Relaxed structures: Zr10Ga6N

One point defect at a time was put into Zr10Ga6N: N-on-Ga antisite; Zr vacancy (site 3 of 3). The perfect cell has 34 atoms. Its lattice was held, and the atoms relaxed.

Zr10Ga6N (P-31m), relaxed in r2SCAN+D3(BJ):
{"group": "P-31m", "cell": {"a": 8.059, "c": 5.649}, "sites": [["Ga", "6k", 0, 0.397, 0.7454], ["N", "1a", 0, 0, 0], ["Zr", "2c", "1/3", "2/3", 0], ["Zr", "2d", "1/3", "2/3", 0.5], ["Zr", "6k", 0, 0.2333, 0.2402]]}

A neutral N-on-Ga antisite in Zr10Ga6N (P-31m), 34-atom cell, relaxed in r2SCAN:
34
Lattice="8.0867 0 0 -4.0434 7.0033 0 0 0 11.4058" pbc="T T T"
N 8.059 0 0.003
Zr 4.009 2.451 0.091
Zr -0.035 4.552 0.091
Ga 4.864 0 1.133
Zr 1.821 0 1.397
Zr 7.145 1.62 1.377
Zr 3.101 5.383 1.377
Ga 1.58 2.882 1.672
Ga 5.624 4.122 1.672
Zr 3.943 1.78 3.057
Zr -0.1 5.224 3.057
N 2.486 0 3.501
Ga -1.545 2.794 4.103
Ga 2.498 4.209 4.103
Zr 6.437 0 4.378
Zr 1.094 1.566 4.351
Zr -2.95 5.438 4.351
N 0.176 0 5.74
Zr 4.114 2.464 5.693
Zr 0.071 4.539 5.693
Ga 4.898 0 6.99
Zr -0.917 1.651 7.065
Zr 3.127 5.353 7.065
Zr 1.922 0 7.247
Ga 1.632 2.766 7.198
Ga -2.412 4.237 7.198
Zr 4.063 2.276 8.534
Zr 0.02 4.728 8.534
Zr 6.19 0 10.002
Ga 6.468 2.793 9.951
Ga 2.425 4.21 9.951
Ga 3.232 0 10.105
Zr 0.937 1.649 10.055
Zr 4.98 5.355 10.055

A neutral N-on-Ga antisite in Zr10Ga6N (P-31m), 34-atom cell, relaxed in PBEsol:
34
Lattice="8.0536 0 0 -4.0268 6.9746 0 0 0 11.1247" pbc="T T T"
Zr 3.985 2.428 0.085
Zr -0.041 4.546 0.085
Ga 4.866 0 1.109
Zr 7.122 1.611 1.345
Zr 3.095 5.363 1.345
Zr 1.807 0 1.355
Ga 1.572 2.873 1.633
Ga 5.599 4.102 1.633
Zr 3.925 1.777 2.982
Zr -0.102 5.198 2.982
N 2.483 0 3.44
Ga -1.53 2.789 4.015
Ga 2.497 4.186 4.015
Zr 6.399 0 4.24
Zr 1.085 1.546 4.254
Zr -2.942 5.429 4.254
N 0.143 0 5.617
Zr 4.099 2.409 5.557
Zr 0.072 4.566 5.557
Ga 4.886 0 6.861
Zr -0.91 1.634 6.892
Zr 3.116 5.34 6.892
Ga 1.621 2.755 7.006
Ga -2.406 4.219 7.006
Zr 1.917 0 7.056
Zr 4.043 2.286 8.321
Zr 0.016 4.688 8.321
Zr 6.176 0 9.729
Ga 6.441 2.777 9.703
Ga 2.414 4.198 9.703
Ga 3.22 0 9.846
Zr 0.933 1.636 9.801
Zr 4.96 5.338 9.801
N 8.024 0 11.116

A neutral N-on-Ga antisite in Zr10Ga6N (P-31m), 34-atom cell, relaxed in r2SCAN+D3(BJ):
34
Lattice="8.0586 0 0 -4.0293 6.9789 0 0 0 11.2985" pbc="T T T"
N 8.031 0 0.003
Zr 3.994 2.439 0.092
Zr -0.035 4.54 0.092
Ga 4.853 0 1.134
Zr 1.819 0 1.384
Zr 7.121 1.617 1.371
Zr 3.091 5.362 1.371
Ga 1.576 2.872 1.656
Ga 5.605 4.107 1.656
Zr 3.931 1.78 3.036
Zr -0.098 5.198 3.036
N 2.48 0 3.489
Ga -1.54 2.783 4.065
Ga 2.49 4.196 4.065
Zr 6.402 0 4.329
Zr 1.083 1.567 4.309
Zr -2.947 5.412 4.309
Zr 4.1 2.453 5.634
Zr 0.071 4.526 5.634
N 0.169 0 5.682
Ga 4.882 0 6.922
Zr -0.915 1.648 7.003
Zr 3.115 5.331 7.003
Ga 1.625 2.756 7.127
Ga -2.404 4.223 7.127
Zr 1.929 0 7.165
Zr 4.05 2.269 8.451
Zr 0.021 4.71 8.451
Zr 6.165 0 9.901
Ga 6.446 2.783 9.858
Ga 2.417 4.196 9.858
Ga 3.219 0 10.008
Zr 0.936 1.646 9.954
Zr 4.965 5.333 9.954

A neutral Zr vacancy (site 3 of 3) in Zr10Ga6N (P-31m), 34-atom cell, relaxed in r2SCAN:
33
Lattice="8.0867 0 0 -4.0434 7.0033 0 0 0 11.4058" pbc="T T T"
Zr 4.036 2.193 0.012
Zr -0.007 4.811 0.012
Ga 5.106 0 1.441
Zr -0.754 1.586 1.353
Zr 3.29 5.417 1.353
Ga 1.643 2.941 1.456
Ga 5.686 4.063 1.456
Zr 3.972 2.15 2.816
Zr -0.071 4.853 2.816
Ga 6.45 2.796 4.124
Ga 2.407 4.207 4.124
Zr 6.198 0 4.326
Zr 0.916 1.632 4.379
Zr 4.96 5.371 4.379
Ga 3.239 0 4.543
N 8.027 0 5.725
Zr 4.029 2.436 5.681
Zr -0.014 4.568 5.681
Zr 1.803 0 7.094
Zr 7.093 1.645 7.057
Zr 3.049 5.359 7.057
Ga 4.764 0 7.168
Ga 1.586 2.757 7.155
Ga 5.629 4.247 7.155
Zr 4.044 2.445 8.611
Zr 0.001 4.558 8.611
Ga 3.259 0 9.654
Zr 6.175 0 10.005
Zr 0.939 1.6 10.065
Ga 6.475 2.785 10.089
Ga 2.431 4.218 10.089
Zr -3.104 5.403 10.065
N 8.078 0 11.271

A neutral Zr vacancy (site 3 of 3) in Zr10Ga6N (P-31m), 34-atom cell, relaxed in PBEsol:
33
Lattice="8.0536 0 0 -4.0268 6.9746 0 0 0 11.1247" pbc="T T T"
Zr 4.022 2.17 0.015
Zr -0.005 4.805 0.015
Zr -0.749 1.576 1.323
Zr 3.278 5.399 1.323
Ga 5.106 0 1.418
Ga 1.64 2.933 1.418
Ga 5.667 4.041 1.418
Zr 3.963 2.144 2.742
Zr -0.064 4.831 2.742
Ga 6.427 2.781 4.005
Ga 2.4 4.193 4.005
Zr 6.177 0 4.211
Zr 0.91 1.62 4.258
Zr 4.937 5.355 4.258
Ga 3.226 0 4.431
Zr 4.007 2.428 5.538
Zr -0.02 4.546 5.538
N 7.99 0 5.581
Zr 1.771 0 6.928
Zr 7.057 1.64 6.895
Zr 3.03 5.334 6.895
Ga 4.739 0 6.981
Ga 1.572 2.738 6.989
Ga 5.599 4.236 6.989
Zr 4.031 2.427 8.404
Zr 0.004 4.548 8.404
Ga 3.236 0 9.424
Zr 6.15 0 9.752
Zr 0.939 1.592 9.808
Ga -1.6 2.773 9.847
Ga 2.427 4.202 9.847
Zr -3.088 5.382 9.808
N 8.047 0 11.011

A neutral Zr vacancy (site 3 of 3) in Zr10Ga6N (P-31m), 34-atom cell, relaxed in r2SCAN+D3(BJ):
33
Lattice="8.0586 0 0 -4.0293 6.9789 0 0 0 11.2985" pbc="T T T"
Zr 4.022 2.177 0.016
Zr -0.007 4.801 0.016
Zr -0.748 1.583 1.347
Zr 3.282 5.396 1.347
Ga 5.098 0 1.429
Ga 1.638 2.931 1.443
Ga 5.667 4.048 1.443
Zr 3.957 2.139 2.784
Zr -0.072 4.84 2.784
Ga 6.426 2.787 4.078
Ga 2.397 4.192 4.078
Zr 6.173 0 4.28
Zr 0.912 1.627 4.327
Zr 4.942 5.352 4.327
Ga 3.224 0 4.5
Zr 4.012 2.428 5.625
Zr -0.017 4.551 5.625
N 7.995 0 5.671
Zr 1.791 0 7.032
Zr 7.064 1.644 6.998
Zr 3.034 5.335 6.998
Ga 4.744 0 7.101
Ga 1.577 2.746 7.089
Ga 5.607 4.233 7.089
Zr 4.031 2.435 8.535
Zr 0.002 4.544 8.535
Ga 3.25 0 9.56
Zr 6.158 0 9.907
Zr 0.94 1.598 9.966
Ga 6.454 2.775 10
Ga 2.425 4.204 10
Zr -3.089 5.381 9.966
N 0 0 11.173
